Relaxed structures: P-3m1 CaCd2As2(0001) on P63/mmc WSe2(0001)

4 cells of CaCd2As2(0001) on 7 of WSe2(0001), with [2-1-10] along [5-4-10]; the film is strained by −0.8% and −0.8% in the plane and +0.5% along its normal. The learned potential PET-MAD placed the film on the substrate, for up to three pairs of terminations. DFT then relaxed up to 6 Å on each side of the interface, with the rest of the substrate held and the rest of the film rigid, and the same atoms of each slab alone.

The strained slab of P-3m1 CaCd2As2(0001) alone (32 As, 16 Ca and 32 Cd atoms), relaxed in r2SCAN+rVV10:
80
Lattice="-1.6497 8.5719 0 -6.5986 -5.7146 0 0 0 40.32" pbc="T T F"
Cd -6.619 -3.815 7
Cd -3.319 -0.958 7
Cd -7.444 0.471 7
Cd -4.144 3.328 7
As -5.794 -1.434 7.588
As -2.495 1.423 7.588
As -6.619 2.852 7.588
As -3.319 5.709 7.588
Ca -4.142 -3.338 9.402
Ca -0.843 -0.481 9.402
Ca -4.967 0.948 9.402
Ca -1.668 3.805 9.402
As -6.615 -3.813 11.092
As -3.316 -0.956 11.092
As -7.44 0.472 11.092
As -4.14 3.33 11.092
Cd -5.788 -1.433 12.014
Cd -2.488 1.424 12.014
Cd -6.612 2.853 12.014
Cd -3.313 5.71 12.014
Cd -6.612 -3.813 13.923
Cd -3.312 -0.955 13.923
Cd -7.436 0.473 13.923
Cd -4.137 3.33 13.923
As -5.786 -1.432 14.871
As -2.487 1.426 14.871
As -6.611 2.854 14.871
As -3.312 5.712 14.871
Ca -4.137 -3.337 16.566
Ca -0.838 -0.48 16.566
Ca -4.962 0.949 16.566
Ca -1.663 3.806 16.566
As -6.612 -3.813 18.261
As -3.313 -0.956 18.261
As -7.437 0.473 18.261
As -4.137 3.33 18.261
Cd -5.788 -1.433 19.207
Cd -2.488 1.424 19.207
Cd -6.612 2.853 19.207
Cd -3.313 5.71 19.207
Cd -6.612 -3.813 21.116
Cd -3.312 -0.955 21.116
Cd -7.436 0.473 21.116
Cd -4.137 3.33 21.116
As -5.786 -1.432 22.064
As -2.487 1.426 22.064
As -6.611 2.854 22.064
As -3.312 5.712 22.064
Ca -4.137 -3.337 23.758
Ca -0.838 -0.48 23.758
Ca -4.962 0.949 23.758
Ca -1.663 3.806 23.758
As -6.612 -3.813 25.454
As -3.313 -0.956 25.454
As -7.437 0.473 25.454
As -4.137 3.33 25.454
Cd -5.788 -1.433 26.4
Cd -2.488 1.424 26.4
Cd -6.612 2.853 26.4
Cd -3.313 5.71 26.4
Cd -6.612 -3.813 28.309
Cd -3.312 -0.955 28.309
Cd -7.436 0.473 28.309
Cd -4.137 3.33 28.309
As -5.787 -1.432 29.231
As -2.488 1.426 29.231
As -6.612 2.854 29.231
As -3.312 5.712 29.231
Ca -4.135 -3.334 30.921
Ca -0.835 -0.477 30.921
Ca -4.96 0.952 30.921
Ca -1.66 3.809 30.921
As -6.614 -3.812 32.733
As -3.314 -0.955 32.733
As -7.438 0.474 32.733
As -4.139 3.331 32.733
Cd -5.787 -1.431 33.321
Cd -2.488 1.427 33.321
Cd -6.612 2.855 33.321
Cd -3.313 5.712 33.321
